Relaxed structures from a DFT study of the aqueous cleavage of the Si-Cl bond of SiH(SiH3)2-Cl (a cluster model of silicon after a halogen's etch) by water; 3 further explicit waters

They can include metastable forms and fragments. Learned potentials proposed many of the starting structures.

The reactants' complex (1 Cl, 15 H, 4 O and 3 Si atoms, singlet), relaxed in B3LYP-D4 in a continuum of water:
23
pbc="F F F"
Si -2.876 -0.348 -1.099
Si -1.41 -1.925 -0.163
Si -0.251 -1.228 1.757
Cl -2.681 -3.521 0.546
O 2.474 2.175 0.991
O 2.903 -0.227 -0.29
O 0.117 2.47 -0.378
O 0.276 -0.105 -1.176
H -2.696 0.966 -0.43
H -2.61 -0.187 -2.552
H -4.288 -0.778 -0.92
H -0.576 -2.638 -1.155
H 1.121 -1.798 1.767
H -0.157 0.252 1.807
H -0.969 -1.701 2.97
H 3.173 2.797 0.74
H 2.728 1.315 0.573
H 2.988 -0.974 0.321
H 1.984 -0.291 -0.645
H 0.946 2.466 0.165
H -0.605 2.567 0.26
H 0.257 -0.141 -2.145
H 0.154 0.855 -0.941

The products' complex (1 Cl, 15 H, 4 O and 3 Si atoms, singlet), relaxed in B3LYP-D4 in a continuum of water:
23
pbc="F F F"
Si 0.842 -2.909 -0.096
Si -0.531 -1.455 1.137
Si -2.447 -0.847 -0.086
Cl -1.16 2.26 2.502
O 0.662 3.485 0.322
O 1.689 1.243 -0.313
O 0.746 0.495 -2.593
O 0.402 -0.102 1.494
H 0.108 -4.179 -0.343
H 1.2 -2.306 -1.407
H 2.096 -3.214 0.643
H -0.941 -2.12 2.406
H -2.057 0.035 -1.219
H -3.085 -2.071 -0.644
H -3.449 -0.135 0.748
H -0.094 0.671 1.901
H 0.06 3.201 1.059
H 1.319 0.955 -1.223
H 1.328 2.191 -0.102
H -0.225 0.481 -2.544
H 0.997 -0.43 -2.75
H 1.252 0.645 0.383
H 1.29 4.105 0.726

An intermediate (1 Cl, 15 H, 4 O and 3 Si atoms, singlet), relaxed in B3LYP-D4 in a continuum of water:
23
pbc="F F F"
Si 0.043 -1.392 1.764
Si 1.435 0.389 1.153
Si 3.27 -0.007 -0.24
Cl 2.907 -0.394 2.989
O -3.008 -0.326 -1.223
O -0.383 -0.558 -2.107
O 0.339 1.112 -0.242
O -2.105 1.709 0.441
H 0.777 -2.675 1.615
H -1.185 -1.473 0.922
H -0.389 -1.258 3.18
H 1.321 1.664 1.888
H 2.966 0.281 -1.671
H 3.679 -1.432 -0.14
H 4.42 0.846 0.161
H -3.712 -0.14 -1.864
H -0.573 1.444 0.052
H -1.35 -0.543 -1.917
H -0.292 -0.247 -3.021
H 0.14 0.493 -1.019
H -3.312 -1.108 -0.734
H -2.552 1.044 -0.134
H -2.436 2.571 0.147
